Relaxed structures: F-43m GaP(110) on Pnma SrIn2O4(001)

3 cells of GaP(110) on 2 of SrIn2O4(001), with [1-1-2] along [010]; the film is strained by +4.4% and −1.6% in the plane and −0.4% along its normal. The learned potential PET-MAD placed the film on the substrate, for up to three pairs of terminations. DFT then relaxed up to 6 Å on each side of the interface, with the rest of the substrate held and the rest of the film rigid, and the same atoms of each slab alone.

The interface (30 Ga, 32 In, 64 O, 30 P and 16 Sr atoms), relaxed in r2SCAN+rVV10:
172
Lattice="6.5497 0 0 0 9.8291 0 0 0 56" pbc="T T F"
O 0.82 9.706 7.453
O 4.095 9.706 7.453
O 2.455 2.833 8.058
O 5.73 2.833 8.058
Sr 0.819 7.48 8.195
Sr 4.093 7.48 8.195
In 2.457 0.716 8.434
In 5.732 0.716 8.434
In 0.818 3.998 8.562
In 4.092 3.998 8.562
O 2.455 5.585 8.652
O 5.729 5.585 8.652
O 2.455 8.479 9.664
O 5.73 8.479 9.664
O 0.819 1.156 10.046
O 4.094 1.156 10.046
O 0.818 4.183 10.661
O 4.093 4.183 10.661
In 2.455 5.619 11.034
In 5.73 5.619 11.034
In 0.819 9.052 11.031
In 4.094 9.052 11.031
Sr 2.456 2.369 11.504
Sr 5.731 2.369 11.504
O 0.818 6.917 11.678
O 4.093 6.917 11.678
O 2.456 9.587 12.318
O 5.731 9.587 12.318
O 2.456 4.694 13.027
O 5.731 4.694 13.027
O 0.819 2.033 13.605
O 4.093 2.033 13.605
Sr 2.456 7.315 13.773
Sr 5.731 7.315 13.773
In 2.456 0.687 14.249
In 5.731 0.687 14.249
In 0.819 4.116 14.306
In 4.093 4.116 14.306
O 0.819 9.035 14.669
O 4.093 9.035 14.669
O 0.819 6.108 15.289
O 4.093 6.108 15.289
O 2.456 3.721 15.771
O 5.731 3.721 15.771
O 2.456 0.794 16.391
O 5.731 0.794 16.391
In 2.456 5.713 16.754
In 5.731 5.713 16.754
In 0.819 9.142 16.811
In 4.093 9.142 16.811
Sr 0.819 2.514 17.287
Sr 4.093 2.514 17.287
O 2.456 7.796 17.455
O 5.731 7.796 17.455
O 0.819 5.135 18.033
O 4.093 5.135 18.033
O 0.819 0.22 18.785
O 4.093 0.22 18.785
O 2.456 2.882 19.363
O 5.731 2.882 19.363
Sr 0.819 7.429 19.531
Sr 4.093 7.429 19.531
In 0.819 4.227 20.007
In 4.093 4.227 20.007
In 2.456 0.798 20.064
In 5.731 0.798 20.064
O 2.456 5.708 20.427
O 5.731 5.708 20.427
O 2.456 8.635 21.047
O 5.731 8.635 21.047
O 0.819 1.194 21.529
O 4.093 1.194 21.529
O 0.819 4.121 22.149
O 4.093 4.121 22.149
In 0.819 9.031 22.512
In 4.093 9.031 22.512
In 2.456 5.602 22.569
In 5.731 5.602 22.569
Sr 2.456 2.4 23.045
Sr 5.731 2.4 23.045
O 0.819 6.947 23.213
O 4.093 6.947 23.213
O 2.456 9.609 23.791
O 5.731 9.609 23.791
O 2.433 4.636 24.493
O 5.735 4.633 24.491
O 0.82 2.022 25.147
O 4.104 2.038 25.18
Sr 2.458 7.367 25.313
Sr 5.739 7.359 25.338
In 4.085 4.105 25.703
In 2.468 0.673 25.792
In 5.753 0.669 25.801
In 0.8 4.09 25.766
O 0.838 9.107 26.191
O 4.114 9.113 26.16
O 0.796 6.008 26.717
O 4.074 5.98 26.655
O 2.389 3.694 27.287
O 5.761 3.734 27.329
O 2.507 0.803 27.993
O 5.74 0.825 28.018
In 2.425 5.706 28.102
In 5.623 5.717 28.181
O 2.55 7.724 28.304
O 5.736 7.739 28.289
In 0.888 9.016 28.372
In 4.136 9.058 28.359
Sr 4.083 2.548 28.554
Sr 0.844 2.477 28.78
O 3.943 5.078 29.519
O 0.648 5.217 29.637
Ga 0.709 8.586 30.953
P 0.988 6.015 31.06
P 4.911 9.245 31.058
Ga 3.157 5.047 31.243
P 2.808 2.689 31.257
Ga 4.76 1.58 31.753
Ga 6.339 5.175 32.968
Ga 3.954 8.419 33.038
P 1.734 9.191 33.047
P 6.22 2.733 33.102
P 4.152 6.02 33.09
Ga 1.801 1.743 33.154
Ga 5.1 1.825 35.03
P 2.923 2.698 35.001
Ga 2.989 5.123 34.963
P 0.793 5.967 34.964
Ga 0.732 8.383 34.991
P 5.084 9.244 34.969
Ga 1.852 1.84 36.9
P 6.214 2.697 36.9
Ga 6.218 5.117 36.9
P 4.031 5.973 36.9
Ga 4.035 8.393 36.9
P 1.848 9.25 36.9
Ga 5.127 1.84 38.813
P 2.939 2.697 38.813
Ga 2.944 5.117 38.813
P 0.756 5.973 38.813
Ga 0.76 8.393 38.813
P 5.123 9.25 38.813
Ga 1.852 1.84 40.727
P 6.214 2.697 40.727
Ga 6.218 5.117 40.727
P 4.031 5.973 40.727
Ga 4.035 8.393 40.727
P 1.848 9.25 40.727
Ga 5.127 1.84 42.641
P 2.939 2.697 42.641
Ga 2.944 5.117 42.641
P 0.756 5.973 42.641
Ga 0.76 8.393 42.641
P 5.123 9.25 42.641
Ga 1.844 1.832 44.532
Ga 6.21 5.108 44.532
Ga 4.027 8.384 44.532
P 6.195 2.686 44.565
P 4.012 5.962 44.565
P 1.829 9.239 44.565
Ga 5.121 1.85 46.53
P 2.934 2.705 46.458
Ga 2.938 5.126 46.53
P 0.751 5.981 46.458
Ga 0.754 8.403 46.53
P 5.117 9.258 46.458
Ga 1.542 1.616 47.976
Ga 5.908 4.892 47.976
Ga 3.725 8.168 47.976
P 6.078 2.621 48.564
P 3.894 5.898 48.564
P 1.711 9.174 48.564

The strained slab of F-43m GaP(110) alone (30 Ga and 30 P atoms), relaxed in r2SCAN+rVV10:
60
Lattice="6.5497 0 0 0 9.8291 0 0 0 30.72" pbc="T T F"
P 2.828 2.614 6.566
P 0.645 5.889 6.565
P 5.011 9.166 6.566
Ga 4.841 1.609 7.152
Ga 2.659 4.885 7.15
Ga 0.475 8.161 7.152
Ga 1.869 1.846 8.599
Ga 6.235 5.122 8.599
Ga 4.052 8.398 8.599
P 6.231 2.699 8.671
P 4.047 5.975 8.671
P 1.864 9.251 8.672
Ga 5.139 1.833 10.599
P 2.94 2.684 10.565
Ga 2.955 5.109 10.599
P 0.756 5.96 10.565
Ga 0.772 8.385 10.599
P 5.123 9.237 10.565
Ga 1.871 1.844 12.49
P 6.233 2.701 12.49
Ga 6.237 5.121 12.49
P 4.05 5.977 12.49
Ga 4.054 8.397 12.49
P 1.866 9.254 12.49
Ga 5.145 1.844 14.404
P 2.958 2.701 14.404
Ga 2.962 5.121 14.404
P 0.775 5.977 14.404
Ga 0.779 8.397 14.404
P 5.141 9.254 14.404
Ga 1.871 1.844 16.318
P 6.233 2.701 16.318
Ga 6.237 5.121 16.318
P 4.05 5.977 16.318
Ga 4.054 8.397 16.318
P 1.866 9.254 16.318
Ga 5.145 1.844 18.232
P 2.958 2.701 18.232
Ga 2.962 5.121 18.232
P 0.775 5.977 18.232
Ga 0.779 8.397 18.232
P 5.141 9.254 18.232
Ga 1.862 1.835 20.123
Ga 6.229 5.112 20.123
Ga 4.045 8.388 20.123
P 6.214 2.69 20.155
P 4.03 5.966 20.155
P 1.847 9.242 20.155
P 2.953 2.709 22.048
P 0.769 5.985 22.048
P 5.136 9.261 22.048
Ga 5.139 1.854 22.121
Ga 2.956 5.13 22.121
Ga 0.773 8.406 22.121
Ga 1.56 1.619 23.567
Ga 5.927 4.896 23.567
Ga 3.743 8.172 23.567
P 6.096 2.625 24.155
P 3.913 5.901 24.155
P 1.73 9.178 24.155
